Relaxed point defects in ZnSnAsP (I212121)

Each is one defect in a periodic cell, named by the atoms that it adds and removes. Nearby atoms may have rearranged, and its site needn't be the most stable one. Unless it was free, the lattice is the bulk crystal's, which may come from another functional.

One interstitial O atom (As12OP12Sn12Zn12, charge -2), relaxed in r2SCAN:
49
Lattice="-2.8685 -8.6489 -5.7786 2.8685 -8.6489 5.7786 -11.4738 0 0" pbc="T T T"
Zn -2.889 -7.199 -4.475
Zn -8.676 -7.212 -4.382
Sn -11.506 -10.05 -4.301
Sn -5.757 -10.032 -4.315
As -1.669 -11.614 -2.999
As -1.612 -5.757 -3.006
As -7.344 -11.509 -2.865
As -4.145 -8.613 -2.851
As -7.343 -5.745 -2.91
As -9.996 -8.554 -2.815
Sn -11.521 -12.929 -1.434
Sn -5.75 -12.95 -1.367
Zn -2.852 -10.172 -1.386
Zn -8.671 -10.031 -1.381
Sn -5.788 -7.19 -1.402
Zn -8.547 -4.272 -1.351
Sn -11.665 -7.067 -1.232
Zn -2.699 -4.551 -1.14
P -10.035 -17.168 -0.013
P -7.186 -14.491 0.019
P -1.448 -14.474 0.016
P -10.055 -11.41 -0.006
P -4.315 -11.407 0.039
P -1.448 -8.906 0.019
P -7.188 -8.768 0.012
O -1.447 -5.855 0.023
P -9.908 -5.651 -0.018
P -4.459 -5.651 0.045
P -7.182 -2.899 0.015
P -1.447 -2.839 0.014
P -4.34 -17.166 0.052
Zn -0.199 -4.556 1.163
Sn -2.711 -7.069 1.27
Sn -8.62 -12.949 1.404
Zn -0.038 -10.167 1.421
Zn -5.701 -10.023 1.403
Sn -8.578 -7.186 1.434
Zn -5.821 -4.276 1.377
Sn -2.849 -12.929 1.464
As -7.023 -11.504 2.893
As -4.383 -8.553 2.853
As 1.25 -8.605 2.885
As -7.022 -5.745 2.946
As -1.228 -11.612 3.027
As -1.286 -5.755 3.04
Sn -8.611 -10.029 4.346
Sn -2.862 -10.046 4.334
Zn -5.703 -7.209 4.428
Zn -0.016 -7.197 4.514

One interstitial O atom (As12OP12Sn12Zn12), loosely relaxed in r2SCAN:
49
Lattice="-2.8685 -8.6489 -5.7786 2.8685 -8.6489 5.7786 -11.4738 0 0" pbc="T T T"
Zn -8.6 -7.238 -4.463
Sn -11.411 -10.211 -4.375
Sn -5.743 -10.079 -4.33
Zn -3.162 -6.903 -4.135
As -1.563 -11.587 -2.889
As -7.332 -11.548 -2.889
As -9.865 -8.689 -2.928
As -7.346 -5.802 -2.897
As -4.157 -8.669 -2.837
As -1.595 -5.669 -2.743
Sn -11.45 -7.24 -1.468
Sn -11.473 -13.025 -1.381
Sn -5.724 -13 -1.448
Zn -2.827 -10.128 -1.357
Sn -5.752 -7.216 -1.396
Zn -8.606 -4.37 -1.355
Zn -8.61 -10.108 -1.347
Zn -2.885 -4.256 -1.248
P -4.301 -17.225 -0.012
P -7.151 -14.556 -0.043
P -1.559 -14.45 0.027
P -10.029 -11.467 0.002
P -4.336 -11.414 -0.038
P -1.374 -8.788 -0.048
P -7.204 -8.749 0.007
P -10.041 -5.702 -0.011
P -4.295 -5.69 0.014
P -7.12 -3.059 -0.045
P -1.423 -2.959 0.058
O -10.364 -16.156 0.488
Zn -5.794 -10.128 1.306
Zn 0.023 -10.114 1.346
Sn -2.794 -7.242 1.345
Zn 0.018 -4.353 1.34
Sn -8.63 -13.056 1.397
Sn -2.953 -12.92 1.436
Sn -8.622 -7.221 1.44
Zn -5.726 -4.358 1.36
As -4.356 -8.735 2.74
As -7.012 -11.612 2.846
As -1.26 -11.562 2.879
As 1.271 -8.676 2.905
As -7.012 -5.791 2.893
As -1.26 -5.799 2.869
Zn -5.507 -7.221 4.197
Sn -8.595 -10.166 4.313
Sn -2.838 -10.124 4.333
Zn -0.009 -7.229 4.436
P -6.838 -8.695 5.484
